Relaxed structures: I4/mmm In(101) on P-31m Ta2N(0001)

7 cells of In(101) on 3 of Ta2N(0001), with [12-1] along [1-100]; the film is strained by +4.5% and +3.9% in the plane and −7.1% along its normal. The learned potential PET-MAD placed the film on the substrate, for up to three pairs of terminations. DFT then relaxed up to 6 Å on each side of the interface, with the rest of the substrate held and the rest of the film rigid, and the same atoms of each slab alone.

The interface (In35N27Ta54), relaxed in r2SCAN+rVV10:
116
Lattice="0 9.1437 0 -7.9187 -4.5719 0 0 0 40.32" pbc="T T F"
N -5.278 -3.046 7.312
N -7.915 -1.525 7.309
N -7.917 1.526 7.312
N -2.638 1.526 7.312
N -5.276 3.047 7.309
N -2.636 7.619 7.309
Ta -6.176 -1.554 8.257
Ta -3.48 0.001 8.258
Ta -6.178 1.562 8.259
Ta -0.899 1.562 8.259
Ta -3.537 3.018 8.257
Ta -6.119 4.573 8.258
Ta -0.84 4.573 8.258
Ta -3.538 6.134 8.259
Ta -0.897 7.59 8.257
N -7.916 -4.569 9.489
N -5.276 0.003 9.489
N -2.637 4.575 9.489
Ta -7.037 -3.045 10.676
Ta -4.398 -1.527 10.672
Ta -7.04 -0.001 10.673
Ta -1.761 -0.001 10.673
Ta -4.397 1.527 10.676
Ta -7.038 3.045 10.672
Ta -1.758 3.045 10.672
Ta -4.4 4.571 10.673
Ta -1.758 6.098 10.676
N -5.279 -3.046 11.913
N -2.64 -1.522 11.913
N -2.639 1.526 11.913
N -5.279 3.049 11.913
N 0 3.049 11.913
N 0 6.098 11.913
Ta -6.159 -1.524 13.166
Ta -3.519 0 13.166
Ta -6.159 1.524 13.166
Ta -0.88 1.524 13.166
Ta -3.52 3.048 13.166
Ta -6.159 4.572 13.166
Ta -0.88 4.572 13.166
Ta -3.52 6.096 13.166
Ta -0.88 7.62 13.166
N -5.279 0 14.379
N 0 0 14.379
N -2.64 4.572 14.379
Ta -7.038 -3.043 15.587
Ta -4.4 -1.518 15.593
Ta -7.036 0 15.587
Ta -1.758 0.002 15.59
Ta -4.395 1.528 15.58
Ta -7.044 3.052 15.585
Ta -1.758 3.054 15.59
Ta -4.397 4.577 15.584
Ta -1.762 6.1 15.589
N -5.28 -3.042 16.835
N -7.915 -1.522 16.84
N -2.639 -1.522 16.842
N -2.638 1.525 16.834
N -5.279 3.047 16.821
N -0.003 6.098 16.834
Ta -6.15 -1.515 18.082
Ta -3.519 0.009 18.08
Ta -6.144 1.514 18.057
Ta -0.875 1.519 18.082
Ta -3.516 3.071 18.051
Ta -6.176 4.569 18.054
Ta -0.887 4.582 18.075
Ta -3.52 6.096 18.08
Ta -0.876 7.624 18.076
N -5.27 0.012 19.3
N -7.912 4.568 19.296
N -2.645 4.577 19.295
Ta -1.788 2.942 20.437
Ta -6.9 -3.035 20.464
Ta -4.381 -1.53 20.517
Ta -1.773 -0.016 20.51
Ta -7.112 0.102 20.456
Ta -4.37 1.6 20.474
Ta -6.977 2.997 20.47
Ta -4.476 4.542 20.459
Ta -1.761 6.117 20.52
In -0.652 1.411 22.848
In -6.177 -1.25 22.866
In -3.486 0.2 22.921
In -5.296 3.042 22.909
In -1.099 4.441 22.86
In -3.757 5.987 22.915
In -0.668 7.485 22.921
In -3.671 4.246 25.347
In -4.93 1.042 25.375
In -7.109 3.67 25.395
In -2.629 7.573 25.431
In -6.1 -2.38 25.492
In -1.616 1.785 25.518
In -0.163 5.019 25.505
In -7.836 -1.517 27.905
In -4.442 -0.864 27.905
In -1.049 -0.21 27.905
In -6.705 1.749 27.905
In -3.311 2.402 27.905
In -5.574 5.015 27.905
In -2.18 5.668 27.905
In -7.472 -3.497 30.38
In -6.341 -0.231 30.38
In -2.947 0.422 30.38
In -5.209 3.034 30.38
In -1.816 3.687 30.38
In -4.078 6.3 30.38
In -0.685 6.953 30.38
In -5.976 -2.2 32.979
In -4.845 1.066 32.979
In -1.451 1.719 32.979
In -7.107 3.678 32.979
In -3.713 4.331 32.979
In -0.32 4.984 32.979
In -2.582 7.597 32.979

The strained slab of I4/mmm In(101) alone (In35), relaxed in r2SCAN+rVV10:
35
Lattice="0 9.1437 0 -7.9187 -4.5719 0 0 0 24" pbc="T T F"
In -7.288 -3.387 6.9
In -6.157 -0.122 6.9
In -2.763 0.531 6.9
In -5.025 3.144 6.9
In -1.632 3.797 6.9
In -3.894 6.41 6.9
In -0.5 7.063 6.9
In -5.956 -2.122 9.469
In -2.562 -1.469 9.469
In -4.824 1.143 9.469
In -1.431 1.796 9.469
In -7.087 3.756 9.469
In -3.693 4.409 9.469
In -0.299 5.062 9.469
In -7.887 -1.53 11.999
In -4.493 -0.877 11.999
In -1.099 -0.224 11.999
In -6.755 1.736 11.999
In -3.362 2.389 11.999
In -5.624 5.001 11.999
In -2.23 5.654 11.999
In -7.522 -3.51 14.473
In -6.391 -0.245 14.473
In -2.997 0.408 14.473
In -5.26 3.021 14.473
In -1.866 3.674 14.473
In -4.129 6.286 14.473
In -0.735 6.939 14.473
In -6.026 -2.213 17.072
In -4.895 1.052 17.072
In -1.501 1.705 17.072
In -7.158 3.665 17.072
In -3.764 4.318 17.072
In -0.37 4.971 17.072
In -2.633 7.583 17.072

The interface (In35N27Ta54), relaxed in r2SCAN+rVV10:
116
Lattice="0 9.1437 0 -7.9187 -4.5719 0 0 0 40.32" pbc="T T F"
N -5.277 -3.045 7.149
N -7.917 1.527 7.149
N -2.637 1.527 7.149
Ta -6.161 -1.564 8.111
Ta -3.482 0.024 8.114
Ta -6.195 1.557 8.119
Ta -0.916 1.557 8.119
Ta -3.521 3.008 8.111
Ta -6.121 4.596 8.114
Ta -0.842 4.596 8.114
Ta -3.555 6.129 8.119
Ta -0.882 7.58 8.111
N -7.916 -4.567 9.323
N -5.277 0.004 9.323
N -2.637 4.576 9.323
Ta -7.032 -3.045 10.503
Ta -4.4 -1.53 10.496
Ta -7.043 0 10.498
Ta -1.764 0 10.498
Ta -4.393 1.527 10.503
Ta -7.039 3.042 10.496
Ta -1.76 3.042 10.496
Ta -4.403 4.572 10.498
Ta -1.753 6.099 10.503
N -5.277 -3.046 11.747
N -2.64 -1.522 11.743
N -7.917 1.526 11.747
N -2.638 1.526 11.747
N -5.28 3.049 11.743
N -0.001 3.049 11.743
Ta -6.159 -1.524 12.994
Ta -3.519 0 12.994
Ta -6.159 1.524 12.994
Ta -0.88 1.524 12.994
Ta -3.52 3.048 12.994
Ta -6.159 4.572 12.994
Ta -0.88 4.572 12.994
Ta -3.52 6.096 12.994
Ta -0.88 7.62 12.994
N -5.279 0 14.207
N 0 0 14.207
N -2.64 4.572 14.207
Ta -7.039 -3.048 15.42
Ta -4.399 -1.524 15.42
Ta -7.039 0 15.42
Ta -1.76 0 15.42
Ta -4.399 1.524 15.42
Ta -7.039 3.048 15.42
Ta -1.76 3.048 15.42
Ta -4.399 4.572 15.42
Ta -1.76 6.096 15.42
N -7.916 -1.526 16.672
N -2.639 1.519 16.666
N -5.279 3.047 16.675
N -5.279 6.093 16.665
N 0.001 6.095 16.665
N -2.638 7.619 16.67
Ta -6.164 -1.534 17.927
Ta -3.515 -0.01 17.92
Ta -6.157 1.524 17.919
Ta -0.873 1.523 17.92
Ta -3.522 3.035 17.921
Ta -6.148 4.567 17.926
Ta -0.872 4.564 17.918
Ta -3.512 6.097 17.912
Ta -0.883 7.615 17.922
N -5.28 -0.009 19.095
N -2.64 4.571 19.085
N -0.002 9.14 19.093
Ta -4.375 -1.557 20.336
Ta -7.055 -0.044 20.343
Ta -1.797 -0.027 20.333
Ta -4.398 1.543 20.318
Ta -7.015 3.028 20.316
Ta -1.731 3.046 20.33
Ta -4.427 4.562 20.309
Ta -1.758 6.128 20.319
Ta -7.07 -3.028 20.354
N -5.273 3.046 21.318
N -0.004 3.04 21.309
N -2.631 7.611 21.287
In -5.261 -0.04 22.806
In -2.594 4.569 22.796
In -0.025 9.094 22.805
In -2.6 1.494 22.867
In -0.012 6.045 22.852
In -5.255 6.1 22.876
In -5.214 3.049 23.688
In -0.044 3.351 25.036
In -1.507 -0.155 25.45
In -2.384 5.872 25.513
In -4.546 -0.891 25.588
In -6.427 5.325 25.628
In -6.951 1.771 25.77
In -3.019 2.601 25.816
In -5.867 -2.12 28.229
In -4.736 1.145 28.229
In -1.342 1.799 28.229
In -6.998 3.758 28.229
In -3.605 4.411 28.229
In -0.211 5.064 28.229
In -2.473 7.677 28.229
In -7.364 -3.448 30.703
In -6.232 -0.183 30.703
In -2.838 0.47 30.703
In -5.101 3.083 30.703
In -1.707 3.736 30.703
In -3.97 6.349 30.703
In -0.576 7.002 30.703
In -7.739 -1.504 33.303
In -4.345 -0.851 33.303
In -0.951 -0.198 33.303
In -6.608 1.761 33.303
In -3.214 2.415 33.303
In -5.476 5.027 33.303
In -2.083 5.68 33.303
